Relaxed structures from a DFT study of Ga on Al's site in ScAl7N8 (Cm)

They can include metastable forms and reference structures, such as a clean host or a free molecule. Learned potentials proposed many of the starting structures, and made any amorphous part.

A periodic cell (Al27GaN32Sc4, charge +2), relaxed in r2SCAN:
64
Lattice="-5.0116 6.3218 5.4805 5.0116 6.3218 -5.4805 -5.0257 6.3218 -5.484" pbc="T T T"
Al 0.039 10.96 -8.22
N -0.632 9.434 -7.412
Al -2.662 15.757 -7.414
Al -2.511 9.453 -7.327
Al -2.48 12.591 -7.297
N -0.558 12.488 -7.227
N -3.041 6.335 -5.458
Sc -0.029 9.509 -5.475
N 2.046 9.503 -5.463
N -2.929 12.642 -5.465
Al -4.955 15.841 -5.462
N -2.953 15.801 -5.521
N 2.057 6.358 -5.433
N -3.036 9.479 -5.445
Al -4.957 9.635 -5.443
Al -2.428 7.878 -4.562
N -5.611 11.113 -4.57
N -0.558 7.785 -4.528
Al 2.403 7.971 -4.454
Al -2.455 11.086 -4.519
Al -2.445 14.205 -4.531
N -5.616 14.38 -4.495
N -5.581 17.347 -4.52
N -0.591 11.166 -4.429
N -5.726 8.421 -4.035
Al -4.963 11.098 -2.863
Al 0.048 4.695 -2.755
N -3.066 4.689 -2.736
N 1.947 4.711 -2.732
Al -0.036 7.84 -2.741
N 1.846 7.82 -2.687
N -2.911 7.868 -2.707
N -3.083 11.034 -2.705
Al 0.036 11.093 -2.687
Al -4.994 14.211 -2.737
N -3.075 14.215 -2.728
Ga -4.753 7.623 -2.566
N -5.753 9.288 -2.542
N -0.597 6.247 -1.964
N -0.597 12.657 -1.858
Al -2.444 3.128 -1.807
N -0.522 3.118 -1.767
Al -2.435 6.233 -1.817
Al -2.396 9.49 -1.808
N -0.496 9.472 -1.81
Al -7.489 12.625 -1.811
N -5.548 12.568 -1.813
Al -2.49 12.644 -1.83
Sc -5.11 9.463 -0.162
N -3.042 6.336 0
Sc 0.035 6.428 -0.046
N -3.029 9.493 -0.028
Al -4.942 12.618 0.019
Sc -0.1 0.151 0.108
Al -4.975 6.297 0.086
Al -2.469 4.771 0.932
Al -2.483 7.934 0.936
Al -2.471 11.03 0.943
Al -7.482 11.083 0.931
N -5.575 11.094 0.938
N -5.56 7.857 0.974
N -3.076 4.752 2.747
Al -4.955 7.885 2.761
N -3.061 7.867 2.758

A periodic cell (Al27GaN32Sc4, charge -2), relaxed in r2SCAN:
64
Lattice="-5.0116 6.3218 5.4805 5.0116 6.3218 -5.4805 -5.0257 6.3218 -5.484" pbc="T T T"
Al 0.001 10.958 -8.239
N -0.657 9.413 -7.442
Al -2.531 9.474 -7.343
N -0.686 12.321 -7.265
Al -2.509 12.587 -7.306
Al -2.624 15.851 -7.322
N -3.033 9.489 -5.479
N 2.061 9.479 -5.466
Sc -0.021 9.556 -5.512
N -3.028 12.65 -5.472
Al -5.035 15.806 -5.469
N -3.108 15.799 -5.452
N 1.985 6.33 -5.447
Sc -5.027 6.357 -5.403
Al -4.994 9.465 -5.393
N -0.528 7.834 -4.56
Al -2.413 7.888 -4.592
Al 2.561 7.926 -4.479
N -5.611 10.983 -4.504
Al -2.472 11.102 -4.547
N -0.606 11.217 -4.49
Al -2.515 14.21 -4.53
N -5.629 14.318 -4.502
N -5.625 17.285 -4.507
N -5.591 8.008 -4.367
Al 0.004 4.717 -2.767
N 1.884 4.712 -2.752
N -2.844 7.901 -2.804
Al -0.015 7.881 -2.764
N -3.085 4.704 -2.736
N 1.9 7.879 -2.697
Al -5.009 11.112 -2.746
N -3.09 11.055 -2.723
Al -0.015 11.127 -2.744
Al -5.001 14.226 -2.747
N -3.102 14.233 -2.707
Ga -4.908 7.917 -2.347
N -0.606 6.29 -1.97
Al -2.489 6.315 -1.87
N -5.856 9.788 -1.908
N -0.642 12.658 -1.868
Al -2.443 3.149 -1.809
N -0.536 3.149 -1.778
Al -2.43 9.464 -1.841
N -0.508 9.502 -1.841
Al -7.468 12.634 -1.846
Al -2.518 12.646 -1.818
N -5.552 12.687 -1.838
Al -4.993 6.447 -0.082
Sc -5.028 9.363 -0.138
N -2.991 6.304 -0.001
Sc -0.059 6.324 -0.024
N -2.91 9.499 -0.017
N -7.957 12.638 -0.02
Al -4.982 12.625 0.013
Al -2.488 7.919 0.918
Al -2.484 11.043 0.939
Al -7.464 11.055 0.918
Al -2.473 4.729 0.95
N -5.599 11.134 0.967
N -5.681 7.805 1.063
N -3.152 4.799 2.724
N -3.101 7.883 2.741
Al -5.013 7.882 2.768

A periodic cell (Al27GaN32Sc4, charge -1, atomic moments summing to 0.6 μB), relaxed in r2SCAN:
64
Lattice="-5.0116 6.3218 5.4805 5.0116 6.3218 -5.4805 -5.0257 6.3218 -5.484" pbc="T T T"
Al 0.019 11.009 -8.225
N -0.647 9.459 -7.428
Al -2.526 9.481 -7.334
N -0.606 12.502 -7.298
Al -2.481 12.62 -7.309
Al -2.576 15.831 -7.327
Al 0.032 6.302 -5.462
N 1.984 6.328 -5.455
N -3.027 9.488 -5.471
Sc -0.01 9.521 -5.495
N 2.066 9.481 -5.469
N -2.992 12.648 -5.48
Al -5.009 15.81 -5.462
N -3.071 15.802 -5.463
Sc -5.019 6.342 -5.44
Al -4.984 9.477 -5.427
Al -2.434 7.888 -4.567
N -0.552 7.818 -4.529
Al 2.562 7.919 -4.511
N -5.598 10.979 -4.502
Al -2.462 11.095 -4.545
N -0.584 11.204 -4.505
Al -2.499 14.212 -4.528
N -5.611 14.323 -4.494
N -5.605 17.292 -4.497
N -5.595 8.007 -4.441
Al 0.019 4.733 -2.761
N -2.951 7.912 -2.764
Al 0.015 7.88 -2.753
N -3.075 4.718 -2.736
N 1.914 4.737 -2.736
N 1.922 7.887 -2.714
Al -4.992 11.083 -2.746
N -3.076 11.055 -2.726
Al 0.012 11.111 -2.746
Al -4.995 14.241 -2.735
N -3.094 14.238 -2.708
Ga -4.94 7.931 -2.54
N -0.613 6.305 -1.962
N -5.757 9.628 -1.958
Al -2.493 6.316 -1.855
N -0.63 12.65 -1.898
Al -2.441 3.159 -1.814
N -0.528 3.161 -1.795
Al -2.42 9.48 -1.829
N -0.504 9.494 -1.839
Al -7.46 12.643 -1.839
Al -2.51 12.648 -1.826
N -5.544 12.664 -1.835
Sc -5 9.369 -0.092
N -2.992 6.31 0.009
Sc -0.032 6.328 -0.016
Al -4.97 6.413 -0.023
N -2.898 9.504 -0.007
N -7.952 12.641 -0.012
Al -2.456 4.728 0.946
Al -2.47 7.923 0.927
Al -7.458 11.063 0.926
Al -2.464 11.053 0.945
N -5.583 11.124 0.962
N -5.659 7.799 1.052
N -3.108 4.781 2.738
N -3.085 7.888 2.748
Al -4.999 7.888 2.767

A periodic cell (Al27GaN32Sc4, charge -2), relaxed in r2SCAN:
64
Lattice="-5.0116 6.3218 5.4805 5.0116 6.3218 -5.4805 -5.0257 6.3218 -5.484" pbc="T T T"
Al -0.088 11.07 -8.19
N -0.686 9.478 -7.433
Al -2.554 9.468 -7.315
Al -2.48 12.664 -7.31
N -0.592 12.671 -7.289
Al -2.534 15.811 -7.328
N 2.353 6.424 -5.525
Sc 4.882 6.363 -5.503
Sc 0.04 9.41 -5.53
N 2.112 9.506 -5.53
N -2.955 12.649 -5.478
Sc -5.026 12.653 -5.468
N -3.164 15.767 -5.539
Al -4.924 9.469 -5.352
N -2.994 9.468 -5.432
Al 2.632 7.987 -4.551
Al -2.414 14.274 -4.568
Al -2.461 7.836 -4.537
N -0.583 7.754 -4.506
N -5.582 10.978 -4.474
Al -2.438 11.074 -4.547
N -0.558 11.101 -4.545
N -5.637 14.332 -4.528
N -5.611 17.291 -4.502
N -5.539 8.025 -4.391
Al 0.022 7.855 -2.76
N 1.93 7.899 -2.753
Al 0.048 11.057 -2.783
Al -4.985 14.281 -2.782
N -3.061 14.272 -2.773
N 1.92 4.76 -2.732
Al -4.983 7.943 -2.652
N -3.073 7.923 -2.704
Al -4.99 11.076 -2.704
N -3.07 11.073 -2.733
Al 0.006 4.666 -2.646
N -3.271 4.801 -2.619
Al -2.307 3.244 -1.994
N -0.571 12.621 -2.028
N -5.571 12.705 -1.958
N -0.63 6.292 -1.938
N -5.663 9.517 -1.89
N -0.55 9.474 -1.871
Al -2.441 12.69 -1.907
Al -2.531 6.323 -1.83
Al -2.456 9.499 -1.827
Al -7.464 12.641 -1.828
N -0.405 3.05 -1.634
Al -4.97 6.302 0.009
N -3.018 6.326 0.023
N -2.939 9.494 -0.004
Al -0.036 9.482 -0.017
Ga -4.867 12.452 0.005
N -8.007 12.591 0.007
Sc -5.064 9.66 0.096
Al -2.442 4.724 0.921
N -5.542 7.776 0.931
Al -2.487 7.93 0.938
Al -2.498 11.095 0.898
Al -7.714 10.994 1.019
N -6.166 10.342 1.626
N -3.066 4.745 2.731
Al -4.964 7.892 2.714
N -3.072 7.886 2.747

A periodic cell (Al27GaN32Sc4, charge -2), relaxed in r2SCAN:
64
Lattice="-5.0116 6.3218 5.4805 5.0116 6.3218 -5.4805 -5.0257 6.3218 -5.484" pbc="T T T"
Al 0.037 11.045 -8.177
N -0.651 9.475 -7.425
Al -2.522 9.47 -7.33
Al -2.469 12.641 -7.27
N -0.546 12.64 -7.286
Al -4.943 9.4 -5.516
Sc -0.024 9.357 -5.474
N 2.051 9.436 -5.469
N -3.015 9.456 -5.482
N -3.008 12.642 -5.456
N -3.01 15.83 -5.478
Al -4.941 15.879 -5.499
N 2.407 6.316 -5.408
Sc -5.119 12.639 -5.256
N -5.611 10.785 -4.609
Al -2.479 11.065 -4.556
N -0.598 11.122 -4.56
Al -2.48 14.218 -4.554
N -5.607 14.49 -4.592
Al -2.502 7.858 -4.525
Al 2.634 7.919 -4.497
N -5.515 7.985 -4.455
N -5.516 17.298 -4.452
N -0.664 7.85 -4.311
Al -5.029 11.007 -2.843
Al -0.011 11.065 -2.792
N -5.868 12.628 -2.773
Al -5.028 14.255 -2.812
N -3.075 4.74 -2.687
N 1.945 4.757 -2.698
Al -4.977 7.913 -2.696
N -3.083 7.902 -2.678
N 1.948 7.885 -2.696
N -3.102 11.039 -2.741
N -3.098 14.245 -2.743
Al 0.028 4.771 -2.65
Al 0.029 7.88 -2.63
Al -7.515 12.639 -1.98
N -0.64 12.64 -2.039
N -5.659 9.489 -1.943
Al -2.45 3.145 -1.811
N -0.543 3.119 -1.834
Al -2.477 6.32 -1.796
N -0.596 6.321 -1.8
Al -7.533 9.493 -1.847
Al -2.451 9.495 -1.806
N -0.543 9.527 -1.814
Al -2.542 12.644 -1.823
N -7.973 12.646 -0.087
Al -4.978 6.317 0.025
N -3.023 6.32 0.043
N -2.963 9.523 0.014
Sc -5.036 9.589 0.008
Sc -0.123 12.639 -0.043
Ga -4.967 12.685 -0.045
N -5.61 7.835 0.922
Al -7.502 11.115 0.947
Al -2.442 4.697 0.953
Al -2.439 7.942 0.958
Al -2.379 11.04 0.987
N -5.652 11.147 1.125
N -3.152 4.689 2.721
Al -5.021 7.892 2.688
N -3.149 7.946 2.723

A periodic cell (Al55GaN64Sc8), relaxed in r2SCAN:
128
Lattice="-10.0372 -6.3218 -0.0035 10.0372 -6.3218 0.0035 0.0141 -6.3218 10.9645" pbc="T T T"
N -2.949 -9.481 0.001
Al 0.036 -9.485 0.028
N 1.984 -9.483 0.016
Ga -4.968 -6.322 0.02
N -2.959 -6.322 0.015
Sc -0.011 -6.322 -0.001
N 2.063 -6.322 0
Al 5.051 -6.322 0.031
N 7.006 -6.322 0.021
N -2.949 -3.164 0.001
Al 0.036 -3.159 0.028
N 1.984 -3.161 0.016
Al 2.54 -11.076 0.95
Al -2.466 -11.048 0.946
Al -7.498 -7.89 0.947
Al 2.551 -7.888 0.946
Al 7.571 -7.918 0.95
Al 2.551 -4.756 0.946
N -0.582 -10.971 0.99
N -0.569 -8.001 0.993
Al -2.448 -7.924 0.952
N -5.621 -7.84 1.014
N 4.436 -7.809 0.99
N -5.621 -4.803 1.014
N 4.436 -4.835 0.99
Al -2.448 -4.72 0.952
N -0.57 -4.643 0.993
N -0.582 -1.673 0.99
Al -4.987 -11.081 2.747
Al -10.008 -7.92 2.747
N -3.078 -11.078 2.757
Al 0.029 -11.045 2.751
N 1.936 -11.049 2.763
N -8.102 -7.917 2.759
Al -4.984 -7.886 2.759
N -3.076 -7.887 2.757
Al 0.039 -7.923 2.752
N 1.946 -7.918 2.76
Al 5.05 -7.885 2.75
N 6.959 -7.889 2.76
Al -4.983 -4.758 2.759
N -3.075 -4.757 2.757
Al 0.038 -4.721 2.752
N 1.945 -4.726 2.76
N -0.626 -9.483 3.547
N -5.642 -6.322 3.548
N 4.396 -6.322 3.548
N -0.626 -3.161 3.547
Al 2.509 -12.644 3.643
Al -2.508 -9.483 3.642
Al 7.529 -9.483 3.646
Al 2.513 -6.322 3.643
Al -2.437 -12.644 3.659
N -0.521 -12.644 3.665
Al -7.453 -9.482 3.658
N -5.535 -9.484 3.666
Al 2.584 -9.484 3.661
N 4.502 -9.482 3.67
Al -2.432 -6.322 3.659
N -0.514 -6.322 3.663
N -2.947 -12.644 5.482
Al 0.04 -12.644 5.512
N 1.994 -12.644 5.501
Sc 5.019 -12.644 5.486
N -7.966 -9.481 5.48
Al -4.978 -9.482 5.51
N -3.025 -9.483 5.499
Sc 0.001 -9.482 5.481
N 2.072 -9.484 5.483
Al 5.059 -9.484 5.513
N 7.012 -9.483 5.502
Sc 10.038 -9.484 5.484
N -2.946 -6.322 5.481
Al 0.041 -6.322 5.512
N 1.994 -6.322 5.5
Sc 5.019 -6.322 5.482
Al -2.458 -14.209 6.427
Al 2.561 -14.239 6.43
Al -2.458 -11.078 6.427
Al 7.578 -11.078 6.431
Al -7.479 -11.047 6.425
Al 2.561 -11.049 6.429
Al -2.459 -7.888 6.428
Al 2.558 -7.918 6.428
N -0.575 -14.131 6.471
N -0.574 -11.156 6.471
N -5.595 -10.967 6.464
N 4.444 -10.97 6.475
N -5.593 -7.996 6.471
N 4.442 -7.999 6.467
N -0.577 -7.808 6.471
N -0.577 -4.835 6.471
N -3.069 -14.239 8.239
Al 0.045 -14.207 8.229
N 1.951 -14.211 8.24
Al -10 -11.081 8.227
N -8.094 -11.076 8.234
N -3.069 -11.05 8.239
Al 0.044 -11.08 8.229
N 1.951 -11.077 8.239
Al -4.978 -11.04 8.219
Al 5.057 -11.044 8.235
N 6.966 -11.049 8.243
Al -4.981 -7.922 8.231
N -3.071 -7.917 8.239
Al 0.037 -7.885 8.231
N 1.943 -7.89 8.238
Al 5.06 -7.926 8.223
N -0.605 -12.644 9.022
N -5.637 -9.486 9.026
N 4.4 -9.48 9.029
N -0.62 -6.322 9.027
Al -2.428 -15.805 9.14
N -0.512 -15.804 9.145
Al 2.517 -15.807 9.124
Al -7.457 -12.644 9.133
N -5.546 -12.644 9.094
Al -2.484 -12.644 9.114
Al 2.59 -12.644 9.142
N 4.508 -12.644 9.147
Al 7.534 -12.644 9.127
Al -2.428 -9.483 9.14
N -0.512 -9.484 9.145
Al 2.516 -9.482 9.124
Sc 5.029 -15.803 10.964
N -7.959 -12.644 10.96
Sc 10.043 -12.644 10.965
Sc 5.029 -9.485 10.964

A periodic cell (Al55GaN64Sc8, charge -2), relaxed in r2SCAN:
128
Lattice="-10.0372 -6.3218 -0.0035 10.0372 -6.3218 0.0035 0.0141 -6.3218 10.9645" pbc="T T T"
N -2.898 -9.512 0.005
Al 0.029 -9.498 0.044
N 1.997 -9.523 0.027
Sc -5.01 -9.336 0.032
Sc -0.167 -6.298 0.009
N 2.021 -6.326 0.014
Al 5.026 -6.318 0.044
N 6.992 -6.327 0.025
Sc -5.042 -3.243 0.021
N -2.961 -3.15 0.013
Al 0.019 -3.148 0.032
Al 2.564 -11.149 0.942
Al -2.484 -7.877 0.885
Al 2.526 -7.891 0.936
Al 2.546 -4.749 0.936
Al -2.477 -11.049 0.95
N -0.587 -10.989 1.007
N -0.547 -8.037 1.015
Al -7.647 -7.948 1.008
Al 7.546 -7.909 0.954
N 4.427 -7.844 0.982
N -5.593 -4.947 0.982
N 4.438 -4.832 0.981
Al -2.372 -4.675 0.972
N -0.607 -1.661 1.011
N -0.505 -4.565 1.064
N -5.906 -8.077 1.281
N -3.096 -7.883 2.748
Al 0.043 -7.929 2.749
Al 5.035 -7.9 2.745
Al -4.985 -4.813 2.733
Al 5.027 -4.755 2.743
N -3.094 -11.075 2.763
Al 0.023 -11.051 2.757
N 1.934 -11.069 2.765
N -8.214 -7.919 2.846
Al -5.018 -7.92 2.821
N 1.953 -7.927 2.772
N 6.947 -7.89 2.772
Al 9.995 -7.917 2.797
N -3.077 -4.761 2.76
Al 0.066 -4.705 2.786
N 1.967 -4.724 2.786
Al -2.519 -9.475 3.631
N -0.631 -9.486 3.556
N -5.658 -6.331 3.598
Al -2.434 -6.328 3.648
N 4.402 -6.338 3.558
N -0.664 -3.169 3.585
Al 2.49 -12.662 3.661
Al -2.47 -12.632 3.671
N -0.563 -12.626 3.687
Al -7.444 -9.472 3.667
N -5.531 -9.517 3.741
Al 2.588 -9.501 3.655
N 4.503 -9.513 3.656
Al 7.501 -9.494 3.662
N -0.51 -6.325 3.672
Al 2.521 -6.328 3.65
N -2.962 -12.641 5.496
Al 0.027 -12.642 5.52
N 1.981 -12.644 5.522
Sc 5.024 -12.643 5.513
Sc -10.03 -9.487 5.488
N -7.965 -9.487 5.5
Al -4.972 -9.486 5.538
N -3.021 -9.477 5.504
Sc 0.002 -9.475 5.48
N 2.076 -9.488 5.482
Al 5.046 -9.491 5.518
N 6.992 -9.486 5.514
N -2.943 -6.322 5.481
Al 0.037 -6.324 5.519
N 1.995 -6.326 5.512
Sc 5.001 -6.325 5.507
Al -2.469 -14.212 6.435
Al 2.563 -14.244 6.441
Al -2.464 -11.072 6.432
Al 7.564 -11.077 6.439
Al -7.477 -11.049 6.444
Al 2.561 -11.05 6.439
Al -2.467 -7.887 6.434
Al 2.568 -7.925 6.445
N -0.582 -14.139 6.461
N -0.581 -11.143 6.463
N -5.599 -10.956 6.469
N 4.44 -10.972 6.49
N -5.592 -7.996 6.491
N 4.448 -8.015 6.482
N -0.589 -7.807 6.473
N -0.592 -4.838 6.473
N -3.054 -14.227 8.24
Al 0.064 -14.22 8.219
N 1.965 -14.227 8.245
N -8.131 -11.068 8.237
Al 0.06 -11.072 8.219
N 1.955 -11.068 8.237
Al -4.995 -11.05 8.224
N -3.076 -11.05 8.236
N 6.951 -11.044 8.246
N -3.086 -7.916 8.244
Al 0.014 -7.89 8.235
N 1.907 -7.904 8.232
Al 0.017 -4.756 8.234
Al -4.977 -14.222 8.281
Al 5.034 -11.028 8.266
Al -4.997 -7.919 8.257
N -0.536 -12.647 8.947
N -5.647 -12.608 8.979
N -5.635 -9.489 9.042
N 4.375 -9.474 9.046
N -0.646 -6.323 9.019
N -0.511 -15.805 9.145
Al 2.516 -15.821 9.137
Al -7.492 -12.65 9.124
Al -2.418 -12.63 9.109
Al 7.51 -12.639 9.134
N -0.54 -9.486 9.145
Al 2.507 -9.477 9.139
Al -2.433 -15.796 9.158
Al 2.554 -12.644 9.17
N 4.487 -12.643 9.157
Al -2.45 -9.491 9.152
Ga -4.904 -12.959 10.96
N -8.014 -12.687 10.958
Sc 10.005 -12.645 10.965
N -2.439 -12.535 10.957
N 1.927 -9.502 10.958

A periodic cell (Al55GaN64Sc8, charge -1, atomic moments summing to 0.6 μB), relaxed in r2SCAN:
128
Lattice="-10.0372 -6.3218 -0.0035 10.0372 -6.3218 0.0035 0.0141 -6.3218 10.9645" pbc="T T T"
N -2.956 -9.485 0.004
Al 0.029 -9.49 0.031
N 1.959 -9.479 0.012
Sc -5.032 -9.445 -0.001
N -2.835 -6.349 0.026
Sc -0.045 -6.33 0.004
N 2.05 -6.322 0.006
Al 5.047 -6.336 0.032
N 7.006 -6.319 0.021
N -2.908 -3.151 0.013
Al 0.044 -3.148 0.032
N 1.999 -3.144 0.019
Al -2.475 -11.049 0.946
Al -7.467 -7.851 0.932
Al 2.57 -7.895 0.936
Al 2.553 -4.753 0.94
Al -2.428 -4.719 0.941
Al 2.495 -11.063 0.972
N -0.591 -10.974 0.999
N -0.554 -8.021 1.011
Al -2.433 -7.939 0.961
Al 7.571 -7.915 0.95
N -5.586 -7.759 0.979
N 4.452 -7.827 0.977
N 4.441 -4.826 0.981
N -0.541 -4.631 1.003
N -0.577 -1.665 0.998
N -5.719 -4.766 1.131
Al -4.988 -11.076 2.741
Al -9.996 -7.918 2.746
Al -4.982 -7.86 2.737
Al 5.047 -7.889 2.737
N -3.078 -11.079 2.76
Al 5.044 -11.07 2.799
Al 0.011 -11.047 2.764
N 1.903 -11.047 2.791
N -8.087 -7.907 2.752
N -3.073 -7.885 2.762
Al 0.05 -7.927 2.759
N 1.956 -7.918 2.761
N 6.961 -7.889 2.762
N -3.076 -4.754 2.753
Al 0.054 -4.719 2.757
N 1.958 -4.724 2.761
N 4.404 -6.317 3.549
N -0.618 -3.159 3.55
Al -2.516 -9.479 3.645
N -0.635 -9.48 3.556
Al 7.533 -9.482 3.642
N -5.643 -6.323 3.576
Al 2.523 -6.322 3.644
N -0.528 -12.651 3.669
Al -2.442 -12.649 3.662
Al 2.51 -12.638 3.652
Al -7.444 -9.474 3.653
N -5.529 -9.472 3.657
Al 2.586 -9.484 3.665
N 4.502 -9.471 3.692
Al -2.429 -6.319 3.653
N -0.509 -6.32 3.664
Sc -5.025 -12.64 5.494
N -2.949 -12.647 5.484
Al 0.04 -12.645 5.512
N 1.991 -12.646 5.508
Sc 5.03 -12.647 5.499
N -7.956 -9.483 5.477
Al -4.98 -9.481 5.516
N -3.026 -9.48 5.498
Sc 0.002 -9.483 5.484
N 2.07 -9.484 5.486
Al 5.063 -9.488 5.516
N 7.017 -9.488 5.501
N -2.937 -6.321 5.479
Al 0.046 -6.322 5.514
N 2.002 -6.319 5.503
Sc 0.009 -3.163 5.482
Al -2.462 -14.213 6.428
Al 2.562 -14.24 6.433
Al -2.459 -11.078 6.423
Al 7.577 -11.079 6.434
Al -7.461 -11.044 6.438
Al 2.558 -11.047 6.433
Al -2.464 -7.888 6.431
Al 2.56 -7.921 6.431
N -0.579 -14.135 6.466
N -0.573 -11.157 6.465
N -5.579 -10.959 6.488
N 4.441 -10.973 6.479
N -5.595 -7.992 6.472
N 4.44 -8.011 6.454
N -0.583 -7.808 6.468
N -0.579 -4.835 6.467
N -3.072 -14.237 8.238
Al 0.041 -14.209 8.224
N 1.94 -14.207 8.236
N -8.113 -11.073 8.231
N -3.046 -11.053 8.226
Al 0.047 -11.079 8.225
N 1.952 -11.078 8.242
N 6.964 -11.05 8.245
Al 5.054 -11.048 8.24
Al -4.99 -7.923 8.239
N -3.075 -7.925 8.242
Al 0.028 -7.89 8.228
N 1.923 -7.902 8.23
Al 5.05 -7.943 8.208
Al 0.028 -4.762 8.229
Al -4.967 -11.05 8.296
N -5.607 -12.698 9.014
N -0.589 -12.645 9.008
N -5.676 -9.461 9.005
N 4.397 -9.49 9.028
N -0.631 -6.325 9.022
Al -2.436 -15.801 9.145
N -0.52 -15.805 9.143
Al 2.502 -15.804 9.125
Al -7.479 -12.651 9.121
Al -2.469 -12.642 9.117
N 4.5 -12.641 9.146
Al 7.525 -12.65 9.128
N -0.505 -9.486 9.146
Al 2.515 -9.48 9.124
Al 2.58 -12.646 9.151
Al -2.425 -9.495 9.152
Ga -4.912 -12.468 10.912
Sc -4.993 -9.592 10.933
N -7.988 -12.627 10.952
Sc 10.025 -12.642 10.963

A periodic cell (Al27GaN32Sc4, charge -1, net moment 1 μB), relaxed in HSE06:
64
Lattice="-5.0116 6.3218 5.4805 5.0116 6.3218 -5.4805 -5.0257 6.3218 -5.484" pbc="T T T"
Al 0.025 11.039 -8.195
N -0.671 9.502 -7.422
Al -2.538 9.486 -7.323
Al -2.454 12.639 -7.311
N -0.542 12.64 -7.304
Al -2.529 15.805 -7.329
N -3.024 6.334 -5.493
Ga 0.07 6.492 -5.526
Sc 0.008 9.358 -5.505
Al -5.009 9.484 -5.475
N -3.074 9.49 -5.475
N 2.099 9.492 -5.48
N -2.953 12.642 -5.484
N -3.023 15.812 -5.466
Sc -5.02 12.646 -5.445
Al -4.974 15.8 -5.425
Al -2.451 11.06 -4.552
Al -2.457 14.213 -4.55
Al -2.557 7.897 -4.51
Al 2.573 7.922 -4.546
N -5.577 8.002 -4.485
N -5.608 10.961 -4.517
N -0.573 11.121 -4.525
N -5.594 14.317 -4.473
N -5.568 17.275 -4.469
N -0.729 7.883 -4.345
Al -5.005 11.018 -2.762
Al 0.017 11.063 -2.761
N -3.074 4.733 -2.717
Al 0.018 4.786 -2.745
N 1.926 4.76 -2.726
Al -5.007 7.917 -2.715
N -3.119 7.915 -2.678
Al 0.003 7.895 -2.68
N 1.925 7.886 -2.73
N -3.082 11.041 -2.732
Al -4.987 14.234 -2.669
N -3.06 14.233 -2.747
N -0.605 12.642 -1.98
N -0.624 6.319 -1.884
N -5.659 9.478 -1.929
N -5.626 12.585 -1.947
Al -2.485 12.641 -1.862
Al -2.438 3.154 -1.828
N -0.524 3.163 -1.85
Al -2.512 6.324 -1.822
Al -2.442 9.482 -1.809
N -0.526 9.499 -1.777
Al -7.507 12.631 -1.841
Al -4.99 6.307 0.028
N -3.033 6.324 0.029
Sc -5.028 9.529 0
N -2.958 9.483 0.014
N -2.822 12.61 0.019
Sc -0.088 12.631 -0.011
Al -2.467 4.725 0.944
Al -7.486 11.115 0.935
N -5.586 7.83 0.954
Al -2.455 7.919 0.954
Al -2.424 11.025 0.963
N -5.6 11.206 0.974
N -3.099 4.734 2.745
Al -4.985 7.888 2.72
N -3.089 7.896 2.75

A periodic cell (Al27GaN32Sc4, charge +1, net moment 1 μB), relaxed in HSE06:
64
Lattice="-5.0116 6.3218 5.4805 5.0116 6.3218 -5.4805 -5.0257 6.3218 -5.484" pbc="T T T"
Al 0.015 11.034 -8.203
N -0.623 9.469 -7.386
Al -2.513 9.477 -7.326
Al -2.434 12.643 -7.308
N -0.524 12.644 -7.302
N 2.052 6.323 -5.463
Sc -0.037 9.448 -5.451
Al -4.977 9.486 -5.459
N -3.016 9.478 -5.463
N 2.028 9.474 -5.475
N -2.999 12.642 -5.496
N -3.039 15.801 -5.469
Al -4.982 15.81 -5.444
Al -2.547 7.874 -4.521
Al 2.578 7.927 -4.536
N -5.584 8.001 -4.501
N -5.599 10.994 -4.529
Al -2.479 11.089 -4.542
N -0.582 11.137 -4.512
Al -2.48 14.205 -4.544
N -5.596 14.294 -4.517
N -5.593 17.287 -4.483
N -0.638 7.758 -4.386
Al 0.049 4.712 -2.757
Al -4.992 11.052 -2.759
Al -4.986 14.245 -2.75
N -3.092 4.72 -2.72
N 1.941 4.756 -2.72
Al -5.011 7.934 -2.73
N -3.107 7.934 -2.712
N 1.965 7.902 -2.72
Al 0.096 7.976 -2.684
N -3.083 11.057 -2.731
Al 0.033 11.101 -2.741
N -3.081 14.239 -2.728
N -0.661 6.357 -2.062
Al -2.591 6.328 -1.864
N -5.642 9.504 -1.939
Al -2.495 12.648 -1.859
N -0.617 12.649 -1.939
N -5.559 12.651 -1.864
Al -2.45 3.156 -1.821
N -0.525 3.167 -1.813
Al -7.517 9.506 -1.838
Al -2.446 9.498 -1.821
N -0.523 9.512 -1.808
Al -7.475 12.649 -1.834
Sc -0.036 6.33 -0.05
Al -4.981 6.317 0.026
N -3.01 6.321 0.003
Sc -5.021 9.459 -0.012
N -2.954 9.485 0.003
N -7.987 12.637 -0.004
Ga -4.953 12.601 0.005
Sc -0.023 12.637 -0.001
Al -2.469 4.721 0.941
Al -2.464 7.92 0.945
Al -7.507 11.069 0.945
N -5.603 7.802 0.978
Al -2.443 11.036 0.951
N -5.622 11.104 1
N -3.076 4.76 2.748
Al -4.986 7.884 2.74
N -3.077 7.897 2.75
